Crystal record: LiMg3Sc4Pt4 (P-1)

This crystal was derived from MgScPt (Cmcm; itself a constructed crystal) by replacing 25% of the Mg by Li in an ordered pattern.

How was it computed?
We optimised the atoms and lattice with plane-wave r2SCAN, keeping the symmetry. For comparison we relaxed it with PBEsol and the machine-learned potential PET-MAD-S 1.6.

Computing times, on virtual CPUs of a shared AMD EPYC server
Method | k-points | One run
r2SCAN | 7×5×5 | 2.3 min on 1 CPU
PBEsol | 7×5×5 | 1.7 min on 1 CPU
PET-MAD-S 1.6 | n/a | under 1 s on 1 CPU
One run is the wall time to compute the 12-atom cell from scratch, at fixed geometry with those k-points, plus any analysis of its bands, orbitals and charges, which differs between methods.

The density of states is a broadened average over interpolated bands, and can be 20% or more from the value at the Fermi level itself.

Where are the atoms?
The crystal is triclinic (P-1). Its primitive cell in extended XYZ format, in Å:
12
Lattice="3.2405 3.9375 0.016 -1.8452 3.9175 5.478 1.8759 -3.8975 5.474" pbc="T T T"
Li 0 0 0
Mg 0.015 0.01 5.476
Mg 0.024 0.023 2.667
Mg 3.247 3.935 8.301
Sc 2.667 -1.119 6.816
Sc 0.782 2.766 6.843
Sc 0.604 5.076 4.152
Sc 2.489 1.191 4.125
Pt 3.299 1.586 6.857
Pt 1.437 5.468 6.859
Pt -0.028 2.371 4.111
Pt 1.834 -1.511 4.109

What is known of its stability?
At 0 K, r2SCAN finds no imaginary vibration at the zone centre. Its r2SCAN energy of mixing from MgScPt and LiScPt in the Cmcm structure is +3 meV/atom.

What does the calculation predict?
Formation energy (eV/atom): r2SCAN gives −0.942, PBEsol gives −0.850, PET-MAD-S 1.6 gives −0.954
Volume per atom (Å³): r2SCAN gives 18.24, PBEsol gives 17.87, PET-MAD-S 1.6 gives 18.15
Bulk modulus (GPa): PBEsol gives 103, PET-MAD-S 1.6 gives 92
Density of states within 0.4 eV of E_F (states/eV per atom): r2SCAN gives 0.57, PBEsol gives 0.61

It has no band gap in r2SCAN.